Relaxed structures: Fm-3m LiBr(110) on P6/mmm Li3N(10-10)

2 cells of LiBr(110) on 3 of Li3N(10-10), with [1-10] along [0001]; the film is strained by +0.1% and −0.5% in the plane and +0.3% along its normal. The learned potential PET-MAD placed the film on the substrate, for up to three pairs of terminations. DFT then relaxed up to 6 Å on each side of the interface, with the rest of the substrate held and the rest of the film rigid, and the same atoms of each slab alone.

The interface (20 Br, 92 Li and 24 N atoms), relaxed in r2SCAN+rVV10:
136
Lattice="0 3.8532 0 -10.8318 0 0 0 0 57.6" pbc="T T F"
Li -10.829 1.922 7.121
Li -7.218 1.922 7.121
Li -3.608 1.922 7.121
Li -9.023 3.852 8.121
Li -5.412 3.852 8.121
Li -1.801 3.852 8.121
N -9.027 1.925 8.174
N -5.417 1.925 8.174
N -1.806 1.925 8.174
Li -7.224 1.924 9.211
Li -3.614 1.924 9.211
Li -0.003 1.924 9.211
Li -9.032 1.928 10.233
Li -5.422 1.928 10.233
Li -1.811 1.928 10.233
Li -7.221 0.002 11.274
Li -3.61 0.002 11.274
Li 0.001 0.002 11.274
N -7.222 1.928 11.273
N -3.611 1.928 11.273
N 0 1.928 11.273
Li -9.027 1.927 12.299
Li -5.416 1.927 12.299
Li -1.805 1.927 12.299
Li -7.221 1.927 13.342
Li -3.611 1.927 13.342
Li 0 1.927 13.342
Li -9.027 0 14.384
Li -5.416 0 14.384
Li -1.805 0 14.384
N -9.027 1.927 14.384
N -5.416 1.927 14.384
N -1.805 1.927 14.384
Li -7.221 1.927 15.426
Li -3.611 1.927 15.426
Li 0 1.927 15.426
Li -9.027 1.927 16.468
Li -5.416 1.927 16.468
Li -1.805 1.927 16.468
Li -7.221 0 17.511
Li -3.611 0 17.511
Li 0 0 17.511
N -7.221 1.927 17.511
N -3.611 1.927 17.511
N 0 1.927 17.511
Li -9.027 1.927 18.553
Li -5.416 1.927 18.553
Li -1.805 1.927 18.553
Li -7.221 1.927 19.595
Li -3.611 1.927 19.595
Li 0 1.927 19.595
Li -9.027 0 20.638
Li -5.416 0 20.638
Li -1.805 0 20.638
N -9.027 1.927 20.638
N -5.416 1.927 20.638
N -1.805 1.927 20.638
Li -7.221 1.927 21.68
Li -3.611 1.927 21.68
Li 0 1.927 21.68
Li -9.027 1.927 22.722
Li -5.416 1.927 22.722
Li -1.805 1.927 22.722
Li -7.221 0 23.765
Li -3.611 0 23.765
Li 0 0 23.765
N -7.221 1.927 23.765
N -3.611 1.927 23.765
N 0 1.927 23.765
Li -9.027 1.927 24.807
Li -5.416 1.927 24.807
Li -1.805 1.927 24.807
Li -7.221 1.927 25.849
Li -3.611 1.927 25.849
Li 0 1.927 25.849
N -5.399 1.927 26.845
Li -5.365 3.853 26.839
N -9.024 1.921 26.918
N -1.752 1.924 26.856
Li -9.043 3.848 26.897
Li -1.756 3.851 26.9
Li -7.191 1.93 27.897
Li -3.353 1.928 27.985
Li -0.079 1.918 27.988
Li -5.319 1.914 28.82
Li -8.995 1.898 28.977
Li -1.691 1.903 29.632
N -7.103 1.912 29.922
Li -7.106 3.839 29.913
N -3.662 1.916 29.985
Li -3.655 3.843 29.95
N -10.609 1.897 30.205
Li -10.625 3.823 30.165
Li -5.446 1.913 30.903
Li -8.623 1.915 31.104
Li -3.076 1.927 31.756
Li -0.035 1.868 32.1
Br -9.063 3.842 33.087
Br -4.023 3.852 33.155
Li -6.564 0.001 33.454
Br -1.034 1.924 34.827
Li -9.226 1.925 35.069
Br -6.488 1.927 35.119
Li -3.645 1.928 35.074
Li -1 0.002 36.755
Br -9.157 0 36.949
Br -3.71 0.001 36.948
Li -6.422 0.002 37.03
Li -9.136 1.929 38.866
Br -6.428 1.929 38.866
Li -3.72 1.929 38.866
Br -1.012 1.929 38.866
Br -9.136 0.002 40.795
Li -6.428 0.002 40.795
Br -3.72 0.002 40.795
Li -1.012 0.002 40.795
Li -9.136 1.929 42.724
Br -6.428 1.929 42.724
Li -3.72 1.929 42.724
Br -1.012 1.929 42.724
Br -9.136 0.002 44.653
Li -6.428 0.002 44.653
Br -3.72 0.002 44.653
Li -1.012 0.002 44.653
Li -9.138 1.934 46.477
Li -3.722 1.934 46.477
Br -6.428 1.926 46.564
Br -1.012 1.926 46.564
Br -9.136 0.004 48.452
Br -3.72 0.004 48.452
Li -6.427 0.01 48.68
Li -1.011 0.01 48.68
Li -9.137 1.931 50.074
Li -3.721 1.931 50.074
Br -6.43 1.932 50.454
Br -1.014 1.932 50.454

The strained slab of Fm-3m LiBr(110) alone (20 Br and 20 Li atoms), relaxed in r2SCAN+rVV10:
40
Lattice="0 3.8532 0 -10.8318 0 0 0 0 30.72" pbc="T T F"
Br -8.893 0.038 6.667
Br -3.477 0.038 6.667
Li -6.188 0.039 7.044
Li -0.772 0.039 7.044
Li -8.894 1.967 8.442
Li -3.478 1.967 8.442
Br -6.186 1.966 8.67
Br -0.771 1.966 8.67
Br -8.896 0.037 10.553
Li -6.187 0.043 10.636
Br -3.48 0.037 10.553
Li -0.771 0.043 10.636
Li -8.893 1.966 12.465
Br -6.185 1.966 12.465
Li -3.477 1.966 12.465
Br -0.769 1.966 12.465
Br -8.893 0.039 14.394
Li -6.185 0.039 14.394
Br -3.477 0.039 14.394
Li -0.769 0.039 14.394
Li -8.893 1.966 16.323
Br -6.185 1.966 16.323
Li -3.477 1.966 16.323
Br -0.769 1.966 16.323
Br -8.893 0.039 18.252
Li -6.185 0.039 18.252
Br -3.477 0.039 18.252
Li -0.769 0.039 18.252
Li -8.895 1.971 20.077
Li -3.479 1.971 20.077
Br -6.185 1.963 20.163
Br -0.77 1.963 20.163
Br -8.893 0.041 22.051
Br -3.477 0.041 22.051
Li -6.184 0.047 22.279
Li -0.768 0.047 22.279
Li -8.894 1.968 23.673
Li -3.478 1.968 23.673
Br -6.187 1.969 24.054
Br -0.771 1.969 24.054
